Relaxed crystal structures

HfVB4 (Pbam), relaxed in r2SCAN:
{"group": "Pbam", "cell": {"a": 5.85, "b": 11.285, "c": 3.306}, "sites": [["Hf", "4g", 0.1269, 0.1494, 0], ["V", "4g", 0.1306, 0.4152, 0], ["B", "4h", 0.2924, 0.3125, 0.5], ["B", "4h", 0.3694, 0.4676, 0.5], ["B", "4h", 0.383, 0.0489, 0.5], ["B", "4h", 0.478, 0.1954, 0.5]]}

HfBe2B10 (Cmce), relaxed in r2SCAN:
{"group": "Cmce", "cell": {"a": 7.606, "b": 7.524, "c": 7.545}, "sites": [["Hf", "4b", 0.5, 0, 0], ["Be", "8f", 0, 0.17, 0.1732], ["B", "8f", 0, 0.8485, 0.1467], ["B", "16g", 0.1786, 0.1656, 1.0023], ["B", "16g", 0.1787, 0.9986, 0.1658]]}

HfAlB4 (Pbam), relaxed in r2SCAN:
{"group": "Pbam", "cell": {"a": 5.799, "b": 11.215, "c": 3.416}, "sites": [["Hf", "4g", 0.1331, 0.1488, 0], ["Al", "4g", 0.1372, 0.4102, 0], ["B", "4h", 0.2955, 0.3133, 0.5], ["B", "4h", 0.3693, 0.4689, 0.5], ["B", "4h", 0.384, 0.0491, 0.5], ["B", "4h", 0.4799, 0.1961, 0.5]]}

HfFeB2 (Pnma), relaxed in r2SCAN:
{"group": "Pnma", "cell": {"a": 5.531, "b": 5.037, "c": 5.882}, "sites": [["Hf", "4c", 0.006, 0.25, 0.6651], ["Fe", "4c", 0.1798, 0.25, 0.1746], ["B", "8d", 0.3564, 0.0784, 0.4612]]}

HfB4C2 (I4/mmm), relaxed in r2SCAN:
{"group": "I4/mmm", "cell": {"a": 4.601, "c": 5.137}, "sites": [["Hf", "2a", 0, 0, 0], ["C", "4d", 0, 0.5, 0.25], ["B", "8j", 0.2287, 0.5, 0]]}

ThB4C2 (I4/mmm), no spin, relaxed in r2SCAN:
{"group": "I4/mmm", "cell": {"a": 4.921, "c": 5.04}, "sites": [["Th", "2a", 0, 0, 0], ["C", "4d", 0, 0.5, 0.25], ["B", "8j", 0.2334, 0.5, 0]]}

HfBeB2 (Pnma), relaxed in r2SCAN:
{"group": "Pnma", "cell": {"a": 5.525, "b": 4.814, "c": 5.988}, "sites": [["Hf", "4c", 0.0002, 0.25, 0.6622], ["Be", "4c", 0.1893, 0.25, 0.1921], ["B", "8d", 0.3523, 0.064, 0.4715]]}
